Relaxed crystal structures

Pd3Ag6Au2 (P-1), relaxed in r2SCAN:
{"group": "P-1", "cell": {"a": 4.959, "b": 6.383, "c": 6.436, "alpha": 107.71, "beta": 105.08, "gamma": 97.49}, "sites": [["Pd", "1a", 0, 0, 0], ["Pd", "2i", 0.0901, 0.8184, 0.3619], ["Ag", "2i", 0.1812, 0.6372, 0.7262], ["Ag", "2i", 0.3613, 0.2677, 0.4542], ["Ag", "2i", 0.4507, 0.0896, 0.8152], ["Au", "2i", 0.2688, 0.4503, 0.0909]]}

Ag5Au4Zn2 (P2/m), relaxed in r2SCAN:
{"group": "P2/m", "cell": {"a": 7.267, "b": 2.899, "c": 8.973, "beta": 94.68}, "sites": [["Ag", "1a", 0, 0, 0], ["Ag", "2m", 0.0414, 0, 0.3243], ["Ag", "2m", 0.3318, 0, 0.8558], ["Au", "2n", 0.2637, 0.5, 0.5714], ["Au", "2n", 0.305, 0.5, 0.1314], ["Zn", "2m", 0.4228, 0, 0.3628]]}

Ag5Au4Zn2 (P-1), relaxed in r2SCAN:
{"group": "P-1", "cell": {"a": 5.004, "b": 4.949, "c": 7.577, "alpha": 88.32, "beta": 95.68, "gamma": 81.73}, "sites": [["Ag", "1a", 0, 0, 0], ["Au", "2i", 0.2729, 0.4564, 0.0916], ["Ag", "2i", 0.5492, 0.9073, 0.1844], ["Zn", "2i", 0.8276, 0.3639, 0.2674], ["Au", "2i", 0.0803, 0.8119, 0.3714], ["Ag", "2i", 0.3755, 0.2736, 0.4494]]}

Ba3Ag3Au2 (Cmcm), relaxed in r2SCAN:
{"group": "Cmcm", "cell": {"a": 4.779, "b": 11.993, "c": 17.289}, "sites": [["Ba", "4c", 0, 0.1027, 0.25], ["Ba", "8f", 0, 0.374, 0.0899], ["Ag", "4c", 0, 0.81, 0.25], ["Ag", "8f", 0, 0.087, 0.0519], ["Au", "8f", 0, 0.3305, 0.6155]]}

Ba3Ag3Au2 (P-62m), relaxed in r2SCAN:
{"group": "P-62m", "cell": {"a": 8.238, "c": 4.358}, "sites": [["Ba", "3g", 0.3492, 0, 0.5], ["Ag", "3f", 0.6822, 0, 0], ["Au", "2c", "1/3", "2/3", 0]]}

Ag8Au3 (C2/m), relaxed in r2SCAN:
{"group": "C2/m", "cell": {"a": 9.186, "b": 4.111, "c": 10.48, "beta": 105.44}, "sites": [["Ag", "4i", 0.1816, 0, 0.2727], ["Ag", "4i", 0.2724, 0, 0.9086], ["Ag", "4i", 0.3638, 0, 0.5455], ["Ag", "4i", 0.4544, 0, 0.1815], ["Au", "2a", 0, 0, 0], ["Au", "4i", 0.0916, 0, 0.6366]]}

Ag3Au2Sn (Fddd), relaxed in r2SCAN:
{"group": "Fddd", "origin": 2, "cell": {"a": 5.979, "b": 8.12, "c": 18.079}, "sites": [["Ag", "8a", 0.125, 0.125, 0.125], ["Ag", "16g", 0.125, 0.125, 0.4589], ["Au", "16g", 0.125, 0.125, 0.292], ["Sn", "8b", 0.125, 0.125, 0.625]]}

Ag3Au2Sn (R32), relaxed in r2SCAN:
{"group": "R32", "cell": {"a": 5.131, "c": 14.445}, "sites": [["Sn", "3a", 0, 0, 0], ["Au", "6c", 0, 0, 0.3334], ["Ag", "9e", 0.3318, 0, 0.5]]}

Ag3Au2Sn (Fddd), relaxed in PBEsol:
{"group": "Fddd", "origin": 2, "cell": {"a": 5.959, "b": 7.947, "c": 17.933}, "sites": [["Ag", "8a", 0.125, 0.125, 0.125], ["Ag", "16g", 0.125, 0.125, 0.4581], ["Au", "16g", 0.125, 0.125, 0.291], ["Sn", "8b", 0.125, 0.125, 0.625]]}
